Relaxed point defects in Sr2Pt3In4 (P-62m)

Each is one defect in a periodic cell, named by the atoms that it adds and removes. Nearby atoms may have rearranged, and its site needn't be the most stable one. Unless it was free, the lattice is the bulk crystal's, which may come from another functional.

One interstitial H atom (HIn32Pt24Sr16), relaxed in r2SCAN with the lattice free:
73
Lattice="-0.0064 -0.011 -9.1041 -7.362 -12.7513 -0.0213 -7.381 12.7623 0.0106" pbc="T T T"
Sr -6.002 -10.393 -6.86
Pt -8.407 -6.618 -6.855
In -5.659 -6.632 -6.854
In -10.288 -4.559 -6.851
Pt -4.827 -3.975 -6.853
In -2.087 -3.612 -6.889
Sr -13.351 -2.386 -6.86
Pt -8.911 -2.183 -6.85
In -6.188 -1.591 -6.848
In -10.672 -0.005 -6.847
Sr -2.775 0.009 -6.85
In -6.188 1.575 -6.84
Pt -8.912 2.174 -6.844
In -2.052 3.519 -6.836
Pt -4.819 3.955 -6.839
In -10.298 4.547 -6.843
Pt -8.412 6.596 -6.843
In -5.668 6.61 -6.837
H -0.83 -1.434 -5.968
Pt -4.767 -8.253 -4.577
In -7.444 -7.931 -4.578
Sr -3.295 -5.704 -4.573
Sr -7.373 -4.257 -4.577
In -4.165 -2.482 -4.578
In -10.524 -2.357 -4.574
Pt -1.332 -2.304 -4.649
Pt -12.054 -0.007 -4.565
Sr -8.174 -0.002 -4.568
Pt -5.228 -0.006 -4.566
Pt -1.363 2.321 -4.555
In -10.53 2.351 -4.567
In -4.163 2.471 -4.563
Sr -7.384 4.25 -4.566
Sr -3.298 5.684 -4.558
In -7.451 7.916 -4.568
Pt -4.775 8.233 -4.555
In -7.328 -12.689 -4.439
In -2.035 -3.522 -2.353
Sr -5.981 -10.356 -2.269
Pt -8.407 -6.618 -2.298
In -5.661 -6.627 -2.301
In -10.284 -4.555 -2.306
Pt -4.814 -3.973 -2.303
Pt -8.911 -2.177 -2.295
In -6.184 -1.591 -2.296
In -10.672 -0.001 -2.282
Sr -2.779 -0.002 -2.272
In -6.186 1.58 -2.295
Pt -8.911 2.174 -2.287
In -2.048 3.521 -2.271
Pt -4.813 3.959 -2.285
In -10.293 4.548 -2.291
Pt -8.417 6.608 -2.292
In -5.669 6.613 -2.286
Sr -5.996 10.357 -2.261
Sr -3.291 -5.697 -0.055
Pt -4.763 -8.247 -0.023
In -7.445 -7.93 -0.02
Sr -7.38 -4.255 -0.017
In -4.151 -2.476 -0.032
In -10.523 -2.347 -0.019
Pt -1.356 -2.346 -0.049
Pt -12.083 0 -0.011
Sr -8.166 0.003 -0.015
Pt -5.223 0.001 -0.022
In -0.016 -0.024 -0.032
Pt -1.342 2.3 -0.001
In -10.528 2.351 -0.009
In -4.154 2.478 -0.009
Sr -7.378 4.245 -0.006
Sr -3.298 5.693 -0.004
In -7.453 7.931 -0.021
Pt -4.771 8.241 -0.011
